Relaxed crystal structures

Y2Te3 (R-3m), relaxed in r2SCAN+rVV10:
{"group": "R-3m", "cell": {"a": 4.365, "c": 31.413}, "sites": [["Y", "6c", 0, 0, 0.3969], ["Te", "3a", 0, 0, 0], ["Te", "6c", 0, 0, 0.2196]]}

Ca4La8Te15 (R3m), no spin, relaxed in r2SCAN+rVV10:
{"group": "R3m", "cell": {"a": 9.142, "c": 42.577}, "sites": [["Ca", "3a", 0, 0, 0], ["Ca", "9b", 0.5004, 0.4996, -0.0001], ["La", "3a", 0, 0, 0.4219], ["La", "9b", 0.5011, 0.4989, 0.4231], ["La", "3a", 0, 0, 0.575], ["La", "9b", 0.5001, 0.4999, 0.5757], ["Te", "3a", 0, 0, 0.2911], ["Te", "9b", 0.4996, 0.5004, 0.2911], ["Te", "3a", 0, 0, 0.7095], ["Te", "9b", 0.4993, 0.5007, 0.7082], ["Te", "9b", 0.4996, 0.5004, 0.1275], ["Te", "3a", 0, 0, 0.871], ["Te", "9b", 0.4994, 0.5006, 0.8702]]}

SrY2Te4 (R-3m), relaxed in r2SCAN+rVV10:
{"group": "R-3m", "cell": {"a": 4.458, "c": 42.985}, "sites": [["Sr", "3a", 0, 0, 0], ["Y", "6c", 0, 0, 0.4259], ["Te", "6c", 0, 0, 0.2862], ["Te", "6c", 0, 0, 0.1278]]}

MgTe (P4/nmm), relaxed in r2SCAN+rVV10:
{"group": "P4/nmm", "origin": 2, "cell": {"a": 4.774, "c": 5.514}, "sites": [["Mg", "2a", 0.75, 0.25, 0], ["Te", "2c", 0.25, 0.25, 0.2755]]}

SrHo2Te4 (R-3m), relaxed in r2SCAN+rVV10:
{"group": "R-3m", "cell": {"a": 4.427, "c": 42.929}, "sites": [["Sr", "3a", 0, 0, 0], ["Ho", "6c", 0, 0, 0.4259], ["Te", "6c", 0, 0, 0.2858], ["Te", "6c", 0, 0, 0.1277]]}

CaMg3Te4 (P-3m1), relaxed in r2SCAN+rVV10:
{"group": "P-3m1", "cell": {"a": 9.764, "c": 6.606}, "sites": [["Ca", "2d", "2/3", "1/3", 0.7379], ["Mg", "6i", 0.166, 0.834, 0.829], ["Te", "2d", "2/3", "1/3", 0.2447], ["Te", "6i", 0.1558, 0.8442, 0.2608]]}

SrEr2Te4 (R-3m), relaxed in r2SCAN+rVV10:
{"group": "R-3m", "cell": {"a": 4.413, "c": 42.894}, "sites": [["Sr", "3a", 0, 0, 0], ["Er", "6c", 0, 0, 0.426], ["Te", "6c", 0, 0, 0.2856], ["Te", "6c", 0, 0, 0.1276]]}

SrEr2Te4 (Pnma), relaxed in r2SCAN+rVV10:
{"group": "Pnma", "cell": {"a": 13.519, "b": 4.359, "c": 15.83}, "sites": [["Sr", "4c", 0.2399, 0.25, 0.1708], ["Er", "4c", 0.056, 0.25, 0.3883], ["Er", "4c", 0.0863, 0.25, 0.9062], ["Te", "4c", 0.0954, 0.25, 0.5756], ["Te", "4c", 0.2973, 0.25, 0.8335], ["Te", "4c", 0.3719, 0.25, 0.5354], ["Te", "4c", 0.468, 0.25, 0.2853]]}

SrEr2Te4 (P2/m), relaxed in r2SCAN+rVV10:
{"group": "P2/m", "cell": {"a": 7.461, "b": 4.393, "c": 7.982, "beta": 107.65}, "sites": [["Sr", "1a", 0, 0, 0], ["Er", "1f", 0, 0.5, 0.5], ["Er", "1g", 0.5, 0, 0.5], ["Te", "2m", 0.2442, 0, 0.7256], ["Te", "2n", 0.2656, 0.5, 0.2694]]}
